Relaxed crystal structures

DyTaO4 (P2/c), relaxed in r2SCAN:
{"group": "P2/c", "cell": {"a": 5.111, "b": 5.439, "c": 5.303, "beta": 96.5}, "sites": [["Dy", "2e", 0, 0.2351, 0.25], ["Ta", "2f", 0.5, 0.6958, 0.25], ["O", "4g", 0.2512, 0.0822, 0.599], ["O", "4g", 0.2673, 0.438, 0.9904]]}

Sr2DyTaO6 (P21/c), relaxed in r2SCAN:
{"group": "P2_1/n", "cell": {"a": 5.807, "b": 5.885, "c": 8.246, "beta": 89.81}, "sites": [["Ta", "2a", 0, 0, 0], ["Dy", "2d", 0, 0, 0.5], ["Sr", "4e", 0.5084, 0.9636, 0.2496], ["O", "4e", 0.081, 0.0238, 0.2344], ["O", "4e", 0.7267, 0.1973, 0.0411], ["O", "4e", 0.1945, 0.274, 0.9552]]}

Pb2DyTaO6 (P21/c), relaxed in r2SCAN:
{"group": "P2_1/c", "cell": {"a": 8.255, "b": 5.907, "c": 12.006, "beta": 90.4}, "sites": [["Pb", "4e", 0.0118, 0.692, 0.1214], ["Pb", "4e", 0.4953, 0.7053, 0.1276], ["Ta", "4e", 0.2492, 0.2425, 0.1248], ["Dy", "4e", 0.7494, 0.2385, 0.1248], ["O", "4e", 0.0162, 0.2772, 0.1571], ["O", "4e", 0.4841, 0.3079, 0.0933], ["O", "4e", 0.2888, 0.0494, 0.2527], ["O", "4e", 0.7229, 0.0344, 0.2773], ["O", "4e", 0.1974, 0.0159, 0.5013], ["O", "4e", 0.2317, 0.0065, 0.0163]]}

SrPbDyTaO6 (P21/c), relaxed in r2SCAN:
{"group": "P2_1/c", "cell": {"a": 8.26, "b": 5.884, "c": 11.869, "beta": 90.92}, "sites": [["Sr", "4e", 0.004, 0.731, 0.1245], ["Pb", "4e", 0.4943, 0.7012, 0.1365], ["Ta", "4e", 0.2401, 0.2519, 0.1226], ["Dy", "4e", 0.7467, 0.2467, 0.121], ["O", "4e", 0.0122, 0.2645, 0.1659], ["O", "4e", 0.4796, 0.2991, 0.0952], ["O", "4e", 0.2869, 0.0464, 0.2533], ["O", "4e", 0.7257, 0.0284, 0.2712], ["O", "4e", 0.1936, 0.0182, 0.5037], ["O", "4e", 0.2021, 0.0086, 0.0143]]}

CaPb3Dy2Ta2O12 (Pc), relaxed in r2SCAN:
{"group": "Pc", "cell": {"a": 8.205, "b": 5.863, "c": 11.878, "beta": 90.43}, "sites": [["Ca", "2a", 0.9844, 0.0592, 0.8739], ["Pb", "2a", 0.0097, 0.4575, 0.1225], ["Pb", "2a", 0.4984, 0.4611, 0.131], ["Pb", "2a", 0.508, 0.0422, 0.8695], ["Ta", "2a", 0.2433, 1.0004, 0.1241], ["Ta", "2a", 0.7572, 0.5088, 0.8758], ["Dy", "2a", 0.7516, 0.9945, 0.1231], ["Dy", "2a", 0.251, 0.5079, 0.8771], ["O", "2a", 0.0141, 0.0391, 0.1765], ["O", "2a", 0.986, 0.4778, 0.8377], ["O", "2a", 0.4812, 0.0538, 0.0915], ["O", "2a", 0.5188, 0.4477, 0.906], ["O", "2a", 0.2855, 0.8002, 0.252], ["O", "2a", 0.706, 0.6978, 0.7435], ["O", "2a", 0.73, 0.7881, 0.2774], ["O", "2a", 0.2819, 0.7096, 0.7219], ["O", "2a", 0.1827, 0.768, 0.5007], ["O", "2a", 0.8048, 0.721, 0.5], ["O", "2a", 0.2092, 0.7712, 0.0102], ["O", "2a", 0.7902, 0.7722, 0.9714]]}

RaPbDyTaO6 (P21/c), relaxed in r2SCAN:
{"group": "P2_1/c", "cell": {"a": 8.45, "b": 6.02, "c": 12.108, "beta": 92.06}, "sites": [["Ra", "4e", -0.0021, 0.7462, 0.1289], ["Pb", "4e", 0.4861, 0.6841, 0.1599], ["Ta", "4e", 0.2445, 0.2464, 0.1245], ["Dy", "4e", 0.742, 0.246, 0.115], ["O", "4e", 0.0126, 0.2552, 0.1356], ["O", "4e", 0.4839, 0.2765, 0.1417], ["O", "4e", 0.2608, 0.0336, 0.2539], ["O", "4e", 0.7428, 0.0095, 0.2585], ["O", "4e", 0.239, 0.0166, 0.5125], ["O", "4e", 0.2354, 0.0125, 0.0165]]}

SrPb3Dy2Ta2O12 (P21), relaxed in r2SCAN:
{"group": "P2_1", "cell": {"a": 8.262, "b": 5.894, "c": 11.912, "beta": 90.79}, "sites": [["Sr", "2a", 1.001, 0.2797, 0.6251], ["Pb", "2a", 0.0084, 0.6983, 0.8671], ["Pb", "2a", 0.4988, 0.6982, 0.8836], ["Pb", "2a", 0.5097, 0.2929, 0.6211], ["Ta", "2a", 0.25, 0.2448, 0.8726], ["Ta", "2a", 0.7596, 0.753, 0.6235], ["Dy", "2a", 0.7523, 0.2364, 0.873], ["Dy", "2a", 0.2564, 0.7579, 0.6256], ["O", "2a", 0.0187, 0.2799, 0.907], ["O", "2a", 0.9896, 0.7324, 0.5877], ["O", "2a", 0.4864, 0.2979, 0.8369], ["O", "2a", 0.5221, 0.6966, 0.65], ["O", "2a", 0.2949, 0.0286, -0.0065], ["O", "2a", 0.7222, 0.9376, 0.4884], ["O", "2a", 0.7063, 0.0092, 0.0158], ["O", "2a", 0.265, 0.9584, 0.4697], ["O", "2a", 0.1948, 0.0319, 0.2459], ["O", "2a", 0.798, 1.0042, 0.2399], ["O", "2a", 0.2157, 0.035, 0.7506], ["O", "2a", 0.7848, 1.0109, 0.7238]]}

BaPb3Dy2Ta2O12 (P21), relaxed in r2SCAN:
{"group": "P2_1", "cell": {"a": 8.319, "b": 5.938, "c": 11.968, "beta": 90.52}, "sites": [["Ba", "2a", 1.0023, 0.258, 0.6252], ["Pb", "2a", 0.0105, 0.6853, 0.8656], ["Pb", "2a", 0.4975, 0.6975, 0.8784], ["Pb", "2a", 0.5089, 0.2971, 0.6216], ["Ta", "2a", 0.2536, 0.2438, 0.8751], ["Ta", "2a", 0.7546, 0.7546, 0.6273], ["Dy", "2a", 0.7499, 0.2378, 0.8761], ["Dy", "2a", 0.2576, 0.757, 0.6261], ["O", "2a", 0.0191, 0.2779, 0.9002], ["O", "2a", 0.9872, 0.7539, 0.6008], ["O", "2a", 0.4872, 0.3033, 0.839], ["O", "2a", 0.5188, 0.6932, 0.6532], ["O", "2a", 0.2925, 0.0354, -0.0034], ["O", "2a", 0.7203, 0.9505, 0.4953], ["O", "2a", 0.7116, 0.0135, 0.0186], ["O", "2a", 0.2665, 0.9753, 0.4749], ["O", "2a", 0.2019, 0.0308, 0.2458], ["O", "2a", 0.7918, 1.0016, 0.241], ["O", "2a", 0.2322, 0.0278, 0.7559], ["O", "2a", 0.7644, 1.0065, 0.73]]}

BaPb3Dy2Ta2O12 (R3), relaxed in r2SCAN:
{"group": "R3", "cell": {"a": 11.881, "c": 14.519}, "sites": [["Ba", "3a", 0, 0, 0.2599], ["Ba", "3a", 0, 0, 0.7615], ["Pb", "9b", 0.4868, -0.0112, 0.2811], ["Pb", "9b", 0.4972, -0.0123, 0.7851], ["Ta", "3a", 0, 0, 0.0104], ["Ta", "9b", 0.5004, 0.0008, 0.012], ["Dy", "3a", 0, 0, 0.5068], ["Dy", "9b", 0.4994, -0.0043, 0.5167], ["O", "9b", 0.9535, 0.8448, 0.0927], ["O", "9b", 0.4429, 0.8447, 0.0806], ["O", "9b", 0.9341, 0.3336, 0.0787], ["O", "9b", 0.4414, 0.3348, 0.0768], ["O", "9b", 0.0454, 0.1527, 0.9314], ["O", "9b", 0.5483, 0.1607, 0.9272], ["O", "9b", 0.0431, 0.6428, 0.918], ["O", "9b", 0.5519, 0.6462, 0.9176]]}
